Relaxed structures from a DFT study of MeNH2 adsorbed on TiN(111), with a full layer of NH in the places of the next N

They can include metastable forms and reference structures, such as a clean host or a free molecule. Learned potentials proposed many of the starting structures, and made any amorphous part.

A slab (CH17N49O12Ti48), relaxed in r2SCAN+rVV10 with the first 48 atoms held:
127
Lattice="10.3475 0 0 -5.1737 8.9612 0 0 0 27" pbc="T T F"
O 1.725 0 5
O 6.898 0 5
O -0.862 1.494 5
O 4.311 1.494 5
O 1.725 2.987 5
O 6.898 2.987 5
O -0.862 4.481 5
O 4.311 4.481 5
O -3.449 5.974 5
O 1.725 5.974 5
O -0.862 7.468 5
O 4.311 7.468 5
Ti 3.449 0 5.95
Ti 8.623 0 5.95
Ti 0.862 1.494 5.95
Ti 6.036 1.494 5.95
Ti -1.725 2.987 5.95
Ti 3.449 2.987 5.95
Ti 0.862 4.481 5.95
Ti 6.036 4.481 5.95
Ti -1.725 5.974 5.95
Ti 3.449 5.974 5.95
Ti -4.311 7.468 5.95
Ti 0.862 7.468 5.95
N 0 0 7.17
N 5.174 0 7.17
N 2.587 1.494 7.17
N 7.761 1.494 7.17
N 0 2.987 7.17
N 5.174 2.987 7.17
N -2.587 4.481 7.17
N 2.587 4.481 7.17
N 0 5.974 7.17
N 5.174 5.974 7.17
N -2.587 7.468 7.17
N 2.587 7.468 7.17
Ti 1.725 0 8.389
Ti 6.898 0 8.389
Ti -0.862 1.494 8.389
Ti 4.311 1.494 8.389
Ti 1.725 2.987 8.389
Ti 6.898 2.987 8.389
Ti -0.862 4.481 8.389
Ti 4.311 4.481 8.389
Ti -3.449 5.974 8.389
Ti 1.725 5.974 8.389
Ti -0.862 7.468 8.389
Ti 4.311 7.468 8.389
N 3.449 0 9.609
N 8.623 0 9.61
N 0.862 1.494 9.611
N 6.036 1.494 9.609
N -1.724 2.988 9.611
N 3.449 2.988 9.611
N 0.863 4.481 9.612
N 6.036 4.481 9.611
N -1.724 5.974 9.611
N 3.449 5.974 9.612
N -4.312 7.467 9.61
N 0.863 7.467 9.611
Ti 0 0.001 10.834
Ti 5.172 0.005 10.831
Ti 2.588 1.492 10.832
Ti 7.761 1.494 10.832
Ti 0 2.987 10.838
Ti 5.176 2.988 10.832
Ti -2.587 4.482 10.834
Ti 2.587 4.484 10.841
Ti 0.003 5.974 10.839
Ti 5.176 5.974 10.836
Ti -2.587 7.47 10.831
Ti 2.588 7.467 10.839
N 6.898 0.002 12.047
N 4.313 1.492 12.049
N -0.863 7.47 12.046
N 1.725 0 12.05
N -0.862 1.495 12.05
N 1.723 2.989 12.052
N 6.898 2.987 12.051
N -0.86 4.48 12.054
N 4.312 4.483 12.052
N -3.45 5.974 12.051
N 1.726 5.972 12.062
N 4.312 7.466 12.053
Ti 8.632 0.01 13.275
Ti 0.87 1.498 13.284
Ti 6.04 1.492 13.285
Ti -1.723 2.992 13.285
Ti 3.454 2.984 13.268
Ti 0.861 4.49 13.308
Ti 6.032 4.481 13.286
Ti -1.73 5.975 13.276
Ti 3.448 5.983 13.301
Ti -4.31 7.471 13.283
Ti 0.866 7.472 13.276
Ti -1.719 8.96 13.285
N 0.002 0.002 14.354
N 2.589 1.495 14.354
N 7.762 1.492 14.356
N 0 2.985 14.358
N 5.171 2.986 14.354
N 2.59 4.475 14.359
N 7.758 4.481 14.354
N -0.008 5.979 14.353
N 5.174 5.974 14.361
N -2.584 7.467 14.356
N 2.588 7.475 14.357
N 0.002 8.958 14.357
H 2.595 1.472 15.368
H 7.754 1.485 15.37
H 0 2.953 15.371
H 5.17 2.96 15.368
H 2.672 4.345 15.362
H 7.75 4.478 15.369
H 5.183 5.969 15.376
H -0.097 6.083 15.358
H -2.588 7.459 15.37
H 2.576 7.592 15.364
H 0.008 8.926 15.372
H 5.172 8.957 15.368
H 1.742 5.883 16.205
H -0.072 4.541 17.057
N 1.518 5.893 17.196
H 1.471 3.728 17.347
C 0.886 4.632 17.576
H 2.394 6.008 17.692
H 0.678 4.635 18.647

A slab (CH17N49O12Ti48), relaxed in rev-vdW-DF2 with the first 48 atoms held:
127
Lattice="10.362 0 0 -5.181 8.9737 0 0 0 27.0378" pbc="T T F"
O 1.727 0 5.007
O 6.908 0 5.007
O -0.863 1.496 5.007
O 4.317 1.496 5.007
O 1.727 2.991 5.007
O 6.908 2.991 5.007
O -0.863 4.487 5.007
O 4.317 4.487 5.007
O -3.454 5.982 5.007
O 1.727 5.982 5.007
O -0.863 7.479 5.007
O 4.317 7.479 5.007
Ti 3.454 0 5.958
Ti 8.635 0 5.958
Ti 0.863 1.496 5.958
Ti 6.045 1.496 5.958
Ti -1.727 2.991 5.958
Ti 3.454 2.991 5.958
Ti 0.863 4.487 5.958
Ti 6.045 4.487 5.958
Ti -1.727 5.982 5.958
Ti 3.454 5.982 5.958
Ti -4.317 7.479 5.958
Ti 0.863 7.479 5.958
N 0 0 7.18
N 5.181 0 7.18
N 2.591 1.496 7.18
N 7.772 1.496 7.18
N 0 2.991 7.18
N 5.181 2.991 7.18
N -2.591 4.487 7.18
N 2.591 4.487 7.18
N 0 5.982 7.18
N 5.181 5.982 7.18
N -2.591 7.479 7.18
N 2.591 7.479 7.18
Ti 1.727 0 8.401
Ti 6.908 0 8.401
Ti -0.863 1.496 8.401
Ti 4.317 1.496 8.401
Ti 1.727 2.991 8.401
Ti 6.908 2.991 8.401
Ti -0.863 4.487 8.401
Ti 4.317 4.487 8.401
Ti -3.454 5.982 8.401
Ti 1.727 5.982 8.401
Ti -0.863 7.479 8.401
Ti 4.317 7.479 8.401
N 3.453 0 9.624
N 8.636 0.001 9.623
N 0.864 1.495 9.624
N 6.045 1.497 9.623
N -1.727 2.992 9.623
N 3.455 2.992 9.624
N 0.864 4.487 9.622
N 6.045 4.488 9.625
N -1.728 5.983 9.624
N 3.455 5.983 9.624
N -4.317 7.478 9.625
N 0.863 7.479 9.622
Ti 5.183 0.002 10.847
Ti 7.773 1.497 10.849
Ti 0.001 2.994 10.848
Ti 2.59 4.487 10.848
Ti 0.005 5.984 10.847
Ti 2.589 7.481 10.847
Ti 0 0.002 10.853
Ti 2.592 1.497 10.852
Ti 5.181 2.993 10.852
Ti -2.591 4.488 10.853
Ti 5.183 5.984 10.856
Ti -2.592 7.479 10.855
N 1.726 -0.001 12.071
N 6.908 0.001 12.066
N -0.863 1.496 12.066
N 4.319 1.498 12.067
N 1.727 2.993 12.068
N 6.907 2.993 12.069
N -0.861 4.487 12.063
N 4.319 4.486 12.068
N 1.725 5.983 12.065
N 6.905 5.983 12.077
N -0.861 7.479 12.062
N 4.32 7.48 12.068
Ti 3.457 0.01 13.294
Ti 0.867 1.498 13.3
Ti 6.046 1.499 13.299
Ti -1.722 2.986 13.291
Ti 3.456 3.002 13.301
Ti 0.861 4.49 13.3
Ti 6.052 4.492 13.317
Ti -1.724 5.984 13.289
Ti 3.448 5.988 13.283
Ti -4.308 7.482 13.324
Ti 0.859 7.48 13.299
Ti 3.453 8.972 13.297
N 5.179 0 14.382
N 10.359 0.002 14.383
N 2.592 1.5 14.38
N 7.773 1.495 14.38
N -0.002 2.992 14.382
N 5.181 2.993 14.387
N -2.584 4.485 14.381
N 2.591 4.491 14.38
N -0.004 5.984 14.382
N 5.177 5.984 14.387
N -2.581 7.485 14.378
N 2.591 7.477 14.379
H 10.326 0.009 15.406
H 2.595 1.49 15.404
H 7.769 1.484 15.404
H -0.003 2.985 15.406
H 5.173 2.971 15.411
H -2.487 4.429 15.398
H 2.57 4.489 15.404
H -0.035 5.981 15.406
H 5.012 5.961 15.397
H -2.452 7.466 15.394
H 2.569 7.468 15.403
H -0.007 8.961 15.406
H 6.779 6.028 16.334
H -3.925 8.311 17.109
N -3.354 6.299 17.295
H 5.087 7.275 17.642
C -4.18 7.432 17.72
H 6.832 5.485 17.887
H -3.95 7.683 18.765

A slab (CH17N49O12Ti48), relaxed in vdW-DF2 with the first 48 atoms held:
127
Lattice="10.6041 0 0 -5.3021 9.1834 0 0 0 27.6696" pbc="T T F"
O 1.768 0 5.124
O 7.069 0 5.124
O -0.883 1.531 5.124
O 4.418 1.531 5.124
O 1.768 3.061 5.124
O 7.069 3.061 5.124
O -0.883 4.592 5.124
O 4.418 4.592 5.124
O -3.535 6.122 5.124
O 1.768 6.122 5.124
O -0.883 7.653 5.124
O 4.418 7.653 5.124
Ti 3.534 0 6.098
Ti 8.837 0 6.098
Ti 0.883 1.531 6.098
Ti 6.186 1.531 6.098
Ti -1.768 3.061 6.098
Ti 3.534 3.061 6.098
Ti 0.883 4.592 6.098
Ti 6.186 4.592 6.098
Ti -1.768 6.122 6.098
Ti 3.534 6.122 6.098
Ti -4.418 7.653 6.098
Ti 0.883 7.653 6.098
N 0 0 7.348
N 5.302 0 7.348
N 2.651 1.531 7.348
N 7.953 1.531 7.348
N 0 3.061 7.348
N 5.302 3.061 7.348
N -2.651 4.592 7.348
N 2.651 4.592 7.348
N 0 6.122 7.348
N 5.302 6.122 7.348
N -2.651 7.653 7.348
N 2.651 7.653 7.348
Ti 1.768 0 8.597
Ti 7.069 0 8.597
Ti -0.883 1.531 8.597
Ti 4.418 1.531 8.597
Ti 1.768 3.061 8.597
Ti 7.069 3.061 8.597
Ti -0.883 4.592 8.597
Ti 4.418 4.592 8.597
Ti -3.535 6.122 8.597
Ti 1.768 6.122 8.597
Ti -0.883 7.653 8.597
Ti 4.418 7.653 8.597
N 3.534 0 9.848
N 8.837 0.001 9.847
N 0.884 1.53 9.848
N 6.186 1.532 9.847
N -1.767 3.062 9.847
N 3.535 3.062 9.848
N 0.884 4.592 9.846
N 6.186 4.593 9.848
N -1.768 6.123 9.848
N 3.535 6.123 9.848
N -4.418 7.653 9.849
N 0.884 7.653 9.846
Ti -0.001 0.001 11.106
Ti 5.304 0.002 11.1
Ti 2.653 1.532 11.103
Ti 7.955 1.532 11.101
Ti 0.001 3.064 11.101
Ti 5.302 3.063 11.104
Ti -2.652 4.592 11.105
Ti 2.65 4.591 11.101
Ti 0.005 6.123 11.1
Ti 5.304 6.123 11.108
Ti -2.653 7.654 11.107
Ti 2.649 7.655 11.1
N 1.766 -0.001 12.349
N 7.069 0 12.345
N -0.884 1.531 12.345
N 4.419 1.531 12.346
N 1.767 3.062 12.346
N 7.068 3.062 12.347
N -0.882 4.592 12.343
N 4.419 4.59 12.346
N 1.766 6.123 12.344
N -0.881 7.654 12.341
N 4.42 7.654 12.346
N 7.067 6.122 12.353
Ti 3.537 0.009 13.611
Ti 0.887 1.534 13.613
Ti 6.187 1.534 13.613
Ti -1.764 3.056 13.607
Ti 3.537 3.071 13.617
Ti 0.882 4.595 13.617
Ti 6.192 4.596 13.628
Ti -1.766 6.124 13.605
Ti 3.53 6.128 13.599
Ti -4.41 7.657 13.635
Ti 0.88 7.655 13.616
Ti 3.534 9.182 13.613
N 5.301 0 14.695
N 10.602 0.002 14.696
N 2.652 1.533 14.694
N 7.954 1.53 14.693
N -0.002 3.061 14.695
N 5.302 3.062 14.699
N -2.646 4.59 14.694
N 2.651 4.595 14.694
N -0.003 6.123 14.695
N 5.298 6.123 14.7
N -2.643 7.658 14.691
N 2.651 7.652 14.693
H 10.576 0.014 15.714
H 2.654 1.526 15.713
H 7.95 1.523 15.713
H 5.296 3.045 15.719
H -0.003 3.058 15.714
H -2.579 4.549 15.711
H 2.64 4.596 15.713
H -0.028 6.125 15.715
H 5.188 6.107 15.712
H -2.549 7.643 15.706
H 2.638 7.644 15.712
H -0.008 9.173 15.714
H 6.97 6.145 16.86
H -4.171 8.448 17.478
N -3.38 6.518 17.773
H 5.23 7.332 18.15
C -4.31 7.608 18.161
H 7.159 5.747 18.433
H -4.056 7.949 19.166
